Relaxed structures: Fm-3m Cu(111) on P3m1 CuScS2(11-20)

14 cells of Cu(111) on 2 of CuScS2(11-20), with [2-31] along [1-100]; the film is strained by +3.5% and −3.4% in the plane and +0.2% along its normal. The learned potential PET-MAD placed the film on the substrate, for up to three pairs of terminations. DFT then relaxed up to 6 Å on each side of the interface, with the rest of the substrate held and the rest of the film rigid, and the same atoms of each slab alone.

The interface (Cu108S48Sc24), relaxed in r2SCAN+rVV10:
180
Lattice="0 6.4514 0 -11.9648 0 0 0 0 46.08" pbc="T T F"
S -9.72 3.056 6.596
S -3.738 3.056 6.596
S -7.013 5.465 6.67
S -1.03 5.465 6.67
Sc -8.426 1.044 7.045
Sc -2.444 1.044 7.045
Cu -11.732 3.691 7.257
Cu -5.75 3.691 7.257
Sc -8.466 4.257 8.425
Sc -2.484 4.257 8.425
Cu -6.093 6.39 8.543
Cu -0.111 6.39 8.543
S -6.843 2.169 8.592
S -0.861 2.169 8.592
S -9.824 6.4 8.682
S -3.842 6.4 8.682
S -9.754 3.226 10.449
S -3.772 3.226 10.449
Sc -8.43 1.073 10.525
Sc -2.447 1.073 10.525
Cu -6.017 3.249 10.482
Cu -0.035 3.249 10.482
S -6.911 5.377 10.473
S -0.929 5.377 10.473
S -9.785 0 12.322
Cu -6.053 0 12.322
S -3.802 0 12.322
Cu -0.07 0 12.322
S -6.881 2.151 12.322
S -0.899 2.151 12.322
Sc -8.435 4.301 12.322
Sc -2.453 4.301 12.322
Sc -8.435 1.075 14.185
Sc -2.453 1.075 14.185
S -9.785 3.226 14.185
Cu -6.053 3.226 14.185
S -3.802 3.226 14.185
Cu -0.07 3.226 14.185
S -6.881 5.376 14.185
S -0.899 5.376 14.185
S -9.785 0 16.047
Cu -6.053 0 16.047
S -3.802 0 16.047
Cu -0.07 0 16.047
S -6.881 2.151 16.047
S -0.899 2.151 16.047
Sc -8.435 4.301 16.047
Sc -2.453 4.301 16.047
Sc -8.435 1.075 17.91
Sc -2.453 1.075 17.91
S -9.785 3.226 17.91
Cu -6.053 3.226 17.91
S -3.802 3.226 17.91
Cu -0.07 3.226 17.91
S -6.881 5.376 17.91
S -0.899 5.376 17.91
S -9.785 0 19.772
Cu -6.053 0 19.772
S -3.802 0 19.772
Cu -0.07 0 19.772
S -6.881 2.151 19.772
S -0.899 2.151 19.772
Sc -8.435 4.301 19.772
Sc -2.453 4.301 19.772
Sc -8.435 1.075 21.634
Sc -2.453 1.075 21.634
S -9.785 3.226 21.634
Cu -6.053 3.226 21.634
S -3.802 3.226 21.634
Cu -0.07 3.226 21.634
S -6.881 5.376 21.634
S -0.899 5.376 21.634
Cu -6.017 0.023 23.46
S -3.769 0.006 23.523
Cu -0.065 0.037 23.463
S -6.884 2.152 23.465
S -0.895 2.174 23.524
Sc -8.437 4.305 23.465
Sc -2.432 4.3 23.46
S -9.782 6.447 23.487
Sc -8.413 1.088 25.341
S -9.8 3.215 25.318
S -3.794 3.225 25.307
Cu -6.024 3.28 25.286
S -6.871 5.398 25.305
S -0.857 5.438 25.349
Sc -2.447 1.111 25.428
Cu -0.076 3.235 25.464
Sc -2.4 4.357 27.028
S -6.848 2.159 27.055
Sc -8.353 4.252 27.057
S -9.673 0.055 27.309
S -0.986 2.205 27.289
Cu -6.252 6.258 27.312
S -3.88 6.396 27.267
Cu -11.853 5.761 27.352
Cu -0.322 1.062 29.247
Cu -9.709 1.548 29.241
Cu -11.435 3.411 29.223
Cu -2.908 0.624 29.263
Cu -7.147 2.066 29.305
Cu -6.316 4.393 29.301
Cu -7.988 6.134 29.255
Cu -4.573 2.53 29.361
Cu -2.057 2.945 29.35
Cu -3.762 4.789 29.383
Cu -1.169 5.24 29.398
Cu -10.56 5.664 29.373
Cu -5.438 0.222 29.473
Cu -8.927 3.822 29.542
Cu -1.696 1.468 31.33
Cu -11.091 1.942 31.295
Cu -9.378 0.084 31.36
Cu -6.856 0.575 31.383
Cu -4.232 1.034 31.397
Cu -8.537 2.362 31.399
Cu -5.976 2.872 31.361
Cu -3.395 3.342 31.374
Cu -0.842 3.775 31.394
Cu -10.314 4.254 31.432
Cu -7.678 4.707 31.417
Cu -5.124 5.178 31.431
Cu -2.557 5.645 31.4
Cu -11.955 6.12 31.382
Cu -1.368 0.026 33.427
Cu -10.767 0.487 33.419
Cu -8.214 0.932 33.442
Cu -5.642 1.401 33.424
Cu -3.065 1.872 33.422
Cu -0.504 2.315 33.409
Cu -9.921 2.781 33.414
Cu -7.35 3.238 33.43
Cu -4.781 3.7 33.425
Cu -2.224 4.171 33.43
Cu -11.647 4.64 33.447
Cu -9.068 5.083 33.434
Cu -6.504 5.554 33.44
Cu -3.93 6.016 33.451
Cu -2.747 0.398 35.475
Cu -0.183 0.859 35.475
Cu -9.584 1.32 35.475
Cu -7.02 1.78 35.475
Cu -4.457 2.241 35.475
Cu -1.893 2.702 35.475
Cu -11.293 3.163 35.475
Cu -8.73 3.624 35.475
Cu -6.166 4.085 35.475
Cu -3.602 4.545 35.475
Cu -1.038 5.006 35.475
Cu -10.439 5.467 35.475
Cu -7.875 5.928 35.475
Cu -5.311 6.389 35.475
Cu -6.696 0.324 37.508
Cu -4.132 0.785 37.508
Cu -1.568 1.246 37.508
Cu -10.969 1.707 37.508
Cu -8.405 2.168 37.508
Cu -5.842 2.628 37.508
Cu -3.278 3.089 37.508
Cu -0.714 3.55 37.508
Cu -10.115 4.011 37.508
Cu -7.551 4.472 37.508
Cu -4.987 4.932 37.508
Cu -2.423 5.393 37.508
Cu -11.824 5.854 37.508
Cu -9.26 6.315 37.508
Cu -10.646 0.252 39.534
Cu -8.082 0.713 39.534
Cu -5.518 1.173 39.534
Cu -2.954 1.634 39.534
Cu -0.39 2.095 39.534
Cu -9.791 2.556 39.534
Cu -7.227 3.017 39.534
Cu -4.663 3.477 39.534
Cu -2.099 3.938 39.534
Cu -11.5 4.399 39.534
Cu -8.936 4.86 39.534
Cu -6.372 5.321 39.534
Cu -3.809 5.781 39.534
Cu -1.245 6.242 39.534

The strained slab of Fm-3m Cu(111) alone (Cu84), relaxed in r2SCAN+rVV10:
84
Lattice="0 6.4514 0 -11.9648 0 0 0 0 24" pbc="T T F"
Cu -5.436 0.172 6.927
Cu -2.872 0.632 6.927
Cu -0.308 1.093 6.927
Cu -9.709 1.554 6.927
Cu -7.145 2.015 6.927
Cu -4.582 2.476 6.927
Cu -2.018 2.937 6.927
Cu -11.418 3.397 6.927
Cu -8.855 3.858 6.927
Cu -6.291 4.319 6.927
Cu -3.727 4.78 6.927
Cu -1.163 5.241 6.927
Cu -10.564 5.701 6.927
Cu -8 6.162 6.927
Cu -9.386 0.099 8.952
Cu -6.822 0.56 8.952
Cu -4.258 1.021 8.952
Cu -1.694 1.482 8.952
Cu -11.095 1.942 8.952
Cu -8.531 2.403 8.952
Cu -5.967 2.864 8.952
Cu -3.403 3.325 8.952
Cu -0.839 3.786 8.952
Cu -10.24 4.247 8.952
Cu -7.676 4.707 8.952
Cu -5.112 5.168 8.952
Cu -2.549 5.629 8.952
Cu -11.949 6.09 8.952
Cu -1.369 0.024 10.983
Cu -10.77 0.485 10.983
Cu -8.206 0.946 10.983
Cu -5.643 1.406 10.983
Cu -3.079 1.867 10.983
Cu -0.515 2.328 10.983
Cu -9.916 2.789 10.983
Cu -7.352 3.25 10.983
Cu -4.788 3.71 10.983
Cu -2.224 4.171 10.983
Cu -11.625 4.632 10.983
Cu -9.061 5.093 10.983
Cu -6.497 5.554 10.983
Cu -3.933 6.014 10.983
Cu -2.759 0.409 13.014
Cu -0.195 0.87 13.014
Cu -9.596 1.331 13.014
Cu -7.032 1.791 13.014
Cu -4.468 2.252 13.014
Cu -1.904 2.713 13.014
Cu -11.305 3.174 13.014
Cu -8.741 3.635 13.014
Cu -6.177 4.095 13.014
Cu -3.613 4.556 13.014
Cu -1.05 5.017 13.014
Cu -10.45 5.478 13.014
Cu -7.886 5.939 13.014
Cu -5.323 6.399 13.014
Cu -6.708 0.335 15.047
Cu -4.144 0.796 15.047
Cu -1.58 1.257 15.047
Cu -10.981 1.718 15.047
Cu -8.417 2.178 15.047
Cu -5.853 2.639 15.047
Cu -3.289 3.1 15.047
Cu -0.725 3.561 15.047
Cu -10.126 4.022 15.047
Cu -7.562 4.482 15.047
Cu -4.998 4.943 15.047
Cu -2.435 5.404 15.047
Cu -11.835 5.865 15.047
Cu -9.272 6.326 15.047
Cu -10.657 0.262 17.073
Cu -8.093 0.723 17.073
Cu -5.529 1.184 17.073
Cu -2.966 1.645 17.073
Cu -0.402 2.106 17.073
Cu -9.803 2.567 17.073
Cu -7.239 3.027 17.073
Cu -4.675 3.488 17.073
Cu -2.111 3.949 17.073
Cu -11.512 4.41 17.073
Cu -8.948 4.871 17.073
Cu -6.384 5.331 17.073
Cu -3.82 5.792 17.073
Cu -1.256 6.253 17.073
